Relaxed surfaces of TlK2Bi2F10 (P21/c)

Miller indices refer to the conventional cell with roughly a = 30.5 Å, b = 5.7 Å, c = 5.7 Å, beta = 90.3°. A slab's termination, or an adsorbate's site, needn't be the most stable one. Unless it was free, the lattice is the bulk crystal's, which may come from another functional.

A (100) slab (8 Bi, 40 F, 8 K and 4 Tl atoms), relaxed in r2SCAN:
60
Lattice="5.681 0 0 0 5.6889 0 0 0 46.6862" pbc="T T F"
Tl 5.675 2.844 8.153
F 1.321 1.418 9.777
F 4.251 1.508 9.782
F 4.251 4.181 9.782
F 1.321 4.27 9.777
Bi 0.085 0 11.083
Bi 2.929 2.845 11.087
F 1.364 1.373 12.397
F 4.195 1.468 12.399
F 4.195 4.221 12.399
F 1.364 4.317 12.397
K 2.835 0.002 14.164
K 5.678 2.842 14.16
F 4.312 1.372 15.932
F 1.472 1.473 15.933
F 1.478 4.216 15.922
F 4.319 4.317 15.922
Bi 2.737 2.849 17.243
Bi 5.577 5.685 17.243
F 1.459 4.215 18.54
F 4.299 4.319 18.54
F 4.312 1.367 18.564
F 1.471 1.477 18.564
K 2.823 0.013 20.289
K 5.663 2.831 20.289
F 3.128 3.319 21.337
F 0.288 5.215 21.337
F 3.77 0.908 22.724
F 0.93 1.936 22.724
Tl 0.007 0 23.343
Tl 2.848 2.844 23.343
F 4.766 3.753 23.962
F 1.926 4.781 23.962
F 5.408 0.474 25.349
F 2.568 2.37 25.349
K 0.033 2.858 26.397
K 2.873 5.676 26.398
F 1.396 1.371 28.146
F 4.237 1.474 28.146
F 4.224 4.211 28.122
F 1.384 4.322 28.122
Bi 0.119 0.004 29.444
Bi 2.959 2.84 29.443
F 1.377 1.371 30.764
F 4.217 1.472 30.764
F 4.224 4.217 30.754
F 1.384 4.318 30.754
K 0.021 2.847 32.522
K 2.859 5.687 32.526
F 4.341 1.377 34.287
F 1.491 1.472 34.289
F 1.491 4.217 34.289
F 4.341 4.312 34.287
Bi 5.607 0 35.599
Bi 2.77 2.844 35.603
F 4.286 1.336 36.905
F 1.535 1.426 36.909
F 1.534 4.262 36.909
F 4.285 4.353 36.905
Tl 2.861 5.688 38.533

A (100) slab (8 Bi, 40 F, 8 K and 4 Tl atoms), relaxed in r2SCAN with the first 40 atoms held:
60
Lattice="5.681 0 0 0 5.6889 0 0 0 45.3029" pbc="T T F"
F 1.399 1.37 13.205
F 4.24 1.474 13.205
F 4.228 4.212 13.182
F 1.387 4.321 13.182
Bi 0.122 0.004 14.503
Bi 2.963 2.84 14.503
F 1.38 1.371 15.823
F 4.221 1.473 15.823
F 4.228 4.216 15.813
F 1.387 4.317 15.813
K 0.023 2.847 17.583
K 2.863 5.687 17.583
F 4.342 1.372 19.348
F 1.502 1.472 19.348
F 1.502 4.217 19.348
F 4.342 4.317 19.348
Bi 5.608 0 20.661
Bi 2.768 2.844 20.661
F 4.339 1.372 21.974
F 1.499 1.473 21.974
F 1.499 4.216 21.974
F 4.339 4.317 21.974
Tl 2.852 0 23.964
Tl 0.011 2.844 23.964
F 1.364 1.372 25.955
F 4.204 1.473 25.955
F 4.205 4.216 25.955
F 1.364 4.317 25.955
Bi 0.095 0 27.268
Bi 2.936 2.845 27.268
F 1.361 1.372 28.581
F 4.202 1.472 28.581
F 4.201 4.216 28.581
F 1.361 4.317 28.581
K 2.84 0.002 30.346
K 5.68 2.842 30.346
F 4.316 1.372 32.116
F 1.476 1.473 32.116
F 1.483 4.216 32.105
F 4.323 4.317 32.105
F 4.085 1.07 7.504
F 1.244 1.775 7.504
Tl 0.139 0.065 8.375
Tl 2.98 2.78 8.375
F 4.986 3.707 8.662
F 2.145 4.826 8.662
F 5.513 0.379 10.464
F 2.673 2.465 10.464
K 2.871 0.002 11.477
K 0.031 2.843 11.477
Bi 5.516 0 33.49
Bi 2.676 2.844 33.49
F 4.157 1.375 34.615
F 1.316 1.47 34.615
F 1.31 4.215 34.611
F 4.15 4.319 34.611
K 2.705 0 36.464
F 2.746 2.847 36.544
K 5.545 2.844 36.464
F 5.586 5.686 36.544

A (100) slab (8 Bi, 40 F, 8 K and 4 Tl atoms), relaxed in r2SCAN with the first 40 atoms held:
60
Lattice="5.681 0 0 0 5.6889 0 0 0 45.3029" pbc="T T F"
F 1.399 1.37 13.205
F 4.24 1.474 13.205
F 4.228 4.212 13.182
F 1.387 4.321 13.182
Bi 0.122 0.004 14.503
Bi 2.963 2.84 14.503
F 1.38 1.371 15.823
F 4.221 1.473 15.823
F 4.228 4.216 15.813
F 1.387 4.317 15.813
K 0.023 2.847 17.583
K 2.863 5.687 17.583
F 4.342 1.372 19.348
F 1.502 1.472 19.348
F 1.502 4.217 19.348
F 4.342 4.317 19.348
Bi 5.608 0 20.661
Bi 2.768 2.844 20.661
F 4.339 1.372 21.974
F 1.499 1.473 21.974
F 1.499 4.216 21.974
F 4.339 4.317 21.974
Tl 2.852 0 23.964
Tl 0.011 2.844 23.964
F 1.364 1.372 25.955
F 4.204 1.473 25.955
F 4.205 4.216 25.955
F 1.364 4.317 25.955
Bi 0.095 0 27.268
Bi 2.936 2.845 27.268
F 1.361 1.372 28.581
F 4.202 1.472 28.581
F 4.201 4.216 28.581
F 1.361 4.317 28.581
K 2.84 0.002 30.346
K 5.68 2.842 30.346
F 4.316 1.372 32.116
F 1.476 1.473 32.116
F 1.483 4.216 32.105
F 4.323 4.317 32.105
F 4.1 1.065 7.504
F 1.26 1.779 7.504
Tl 0.158 0.068 8.375
Tl 2.998 2.776 8.375
F 4.999 3.713 8.649
F 2.159 4.82 8.649
F 5.528 0.38 10.463
F 2.687 2.465 10.463
K 2.872 0.002 11.479
K 0.032 2.842 11.479
Bi 5.544 0 33.48
Bi 2.703 2.844 33.48
F 4.201 1.38 34.629
F 1.361 1.465 34.629
F 1.355 4.22 34.624
F 4.195 4.313 34.624
K 2.752 -0.001 36.51
K 5.593 2.845 36.51
F 2.785 2.847 36.69
F 5.626 5.687 36.69
